Relaxed surfaces of IrZr2 (I4/mcm)

Miller indices refer to the conventional cell with roughly a = 6.5 Å, c = 5.7 Å. A slab's termination, or an adsorbate's site, needn't be the most stable one. Unless it was free, the lattice is the bulk crystal's, which may come from another functional.

A (110) slab with Zr2 beyond the crystal's formula (12 Ir and 26 Zr atoms), relaxed in r2SCAN:
38
Lattice="5.7794 0 0 0 9.1944 0 0 0 28.7916" pbc="T T F"
Zr 0 5.512 7.722
Zr 0 8.579 7.772
Zr 2.89 3.045 8.117
Zr 2.89 6.968 8.941
Zr 0 2.362 9.326
Ir 1.513 0.142 9.678
Ir 4.267 0.142 9.678
Ir 1.471 4.64 9.653
Ir 4.308 4.64 9.653
Zr 0 6.967 10.464
Zr 2.89 2.236 10.841
Zr 2.89 5.306 12.048
Zr 0 0.663 12.11
Zr 0 3.868 12.15
Zr 2.89 8.398 12.061
Zr 0 6.902 13.604
Zr 2.89 2.299 13.786
Ir 1.445 0 14.396
Ir 4.334 0 14.396
Ir 1.447 4.597 14.396
Ir 4.333 4.597 14.396
Zr 2.89 6.896 15.005
Zr 0 2.292 15.188
Zr 0 5.326 16.642
Zr 2.89 0.796 16.73
Zr 2.89 3.888 16.743
Zr 0 8.532 16.682
Zr 2.89 6.958 17.951
Zr 0 2.227 18.328
Ir 1.471 4.554 19.139
Ir 4.308 4.554 19.139
Ir 1.513 9.053 19.114
Ir 4.267 9.053 19.114
Zr 0 6.832 19.466
Zr 2.89 2.226 19.851
Zr 2.89 6.149 20.675
Zr 0 0.615 21.019
Zr 0 3.682 21.069

A (110) slab with Zr2 beyond the crystal's formula (6 Ir and 14 Zr atoms), relaxed in r2SCAN:
20
Lattice="5.43 0 0 -2.3543 4.893 0 0 0 28.7916" pbc="T T F"
Zr 0.769 2.93 7.737
Zr -1.586 4.41 7.737
Zr 3.484 1.223 8.929
Ir 0.769 1.223 9.733
Ir 2.307 3.67 9.733
Zr -0.408 3.67 10.569
Zr 4.84 0.371 12.092
Zr 2.128 2.076 12.092
Zr -0.408 3.67 13.662
Ir 0.769 1.223 14.396
Ir 2.307 3.67 14.396
Zr 3.484 1.223 15.13
Zr 0.948 2.817 16.7
Zr -1.764 4.522 16.7
Zr 3.484 1.223 18.222
Ir 0.769 1.223 19.059
Ir 2.307 3.67 19.059
Zr -0.408 3.67 19.862
Zr 4.661 0.483 21.054
Zr 2.306 1.963 21.054

A (110) slab (12 Ir and 24 Zr atoms), relaxed in r2SCAN:
36
Lattice="5.43 0 0 -0.7214 9.7861 0 0 0 28.7916" pbc="T T F"
Zr 1.568 7.731 7.809
Zr 3.974 9.393 7.807
Zr 2.045 1.168 9.08
Zr 4.216 6.169 9.082
Ir 4.754 1.251 9.758
Ir 1.507 6.089 9.763
Ir 0.055 8.561 9.762
Ir 3.13 3.673 9.916
Zr 0.417 3.669 10.429
Zr 2.77 8.56 10.626
Zr 0.623 0.375 12.098
Zr 3.281 2.06 12.059
Zr 2.977 5.278 12.068
Zr 0.21 6.961 12.104
Zr 0.411 3.671 13.699
Zr 2.762 8.561 13.69
Ir 4.667 1.229 14.369
Ir 3.125 3.674 14.352
Ir 1.583 6.112 14.439
Ir 0.042 8.557 14.423
Zr 1.947 1.225 15.101
Zr 4.298 6.115 15.092
Zr 4.499 2.825 16.688
Zr 1.731 4.508 16.723
Zr 1.427 7.726 16.733
Zr 4.086 9.411 16.693
Zr 1.938 1.226 18.166
Zr 4.292 6.117 18.363
Ir 1.578 6.113 18.876
Ir 4.654 1.225 19.03
Ir 3.202 3.697 19.028
Ir -0.046 8.535 19.034
Zr 0.493 3.617 19.709
Zr 2.663 8.618 19.712
Zr 0.734 0.394 20.985
Zr 3.14 2.055 20.982

A (110) slab with Ir beyond the crystal's formula (6 Ir and 10 Zr atoms), relaxed in r2SCAN:
16
Lattice="5.43 0 0 -2.3543 4.893 0 0 0 25.6011" pbc="T T F"
Zr 3.484 1.223 7.547
Ir 0.769 1.223 8.313
Ir 2.307 3.67 8.313
Zr -0.408 3.67 8.851
Zr 4.816 0.386 10.46
Zr 2.152 2.06 10.46
Zr -0.408 3.67 12.132
Ir 0.769 1.223 12.801
Ir 2.307 3.67 12.801
Zr 3.484 1.223 13.47
Zr 0.924 2.833 15.141
Zr -1.74 4.507 15.141
Zr 3.484 1.223 16.75
Ir 0.769 1.223 17.289
Ir 2.307 3.67 17.289
Zr -0.408 3.67 18.054

A (110) slab with Ir beyond the crystal's formula (12 Ir and 22 Zr atoms), relaxed in r2SCAN:
34
Lattice="5.43 0 0 -0.7214 9.7861 0 0 0 28.7916" pbc="T T F"
Zr 0.978 0.559 8.036
Zr 0.39 3.619 9.182
Zr 2.705 8.53 9.209
Ir 4.573 1.195 9.659
Ir -0.039 8.488 9.742
Ir 3.118 3.618 9.876
Ir 1.525 6.096 9.939
Zr 4.246 6.035 10.48
Zr 1.958 1.254 10.683
Zr 4.52 2.859 12.065
Zr 1.727 4.499 12.086
Zr 1.453 7.732 12.084
Zr 4.113 9.421 12.058
Zr 1.943 1.223 13.716
Zr 4.291 6.105 13.723
Ir 4.665 1.222 14.395
Ir 3.119 3.671 14.396
Ir 1.585 6.118 14.394
Ir 0.048 8.561 14.398
Zr 0.411 3.67 15.076
Zr 2.771 8.575 15.069
Zr 0.628 0.394 16.705
Zr 3.264 2.034 16.727
Zr 2.95 5.258 16.734
Zr 0.18 6.947 16.707
Zr 0.396 3.639 18.108
Zr 2.817 8.644 18.311
Ir 4.666 1.275 18.915
Ir 0.108 8.583 18.853
Ir 1.672 6.191 19.05
Ir 3.211 3.698 19.133
Zr 1.965 1.274 19.609
Zr 4.358 6.149 19.582
Zr 1.376 4.334 20.756

A (110) slab with Zr6 beyond the crystal's formula (8 Ir and 22 Zr atoms), relaxed in r2SCAN:
30
Lattice="5.43 0 0 -0.7214 9.7861 0 0 0 27.3848" pbc="T T F"
Zr 2.763 8.563 7.812
Zr 0.731 0.256 9.203
Zr 0.085 7.083 9.203
Zr 3.307 1.734 9.258
Zr 2.94 5.605 9.258
Zr 0.408 3.67 10.564
Zr 2.763 8.563 10.608
Ir 3.123 3.67 11.171
Ir 4.765 1.297 11.397
Ir 1.481 6.042 11.397
Ir 0.048 8.563 11.495
Zr 2.004 1.254 12.152
Zr 4.243 6.086 12.152
Zr 4.463 2.871 13.692
Zr 1.784 4.468 13.692
Zr 1.455 7.697 13.692
Zr 4.07 9.429 13.692
Zr 2.004 1.254 15.233
Zr 4.243 6.086 15.233
Ir 0.048 8.563 15.89
Ir 4.765 1.297 15.988
Ir 1.481 6.042 15.988
Ir 3.123 3.67 16.214
Zr 0.408 3.67 16.821
Zr 2.763 8.563 16.776
Zr 3.307 1.734 18.127
Zr 2.94 5.605 18.127
Zr 0.731 0.256 18.182
Zr 0.085 7.083 18.182
Zr 2.763 8.563 19.572
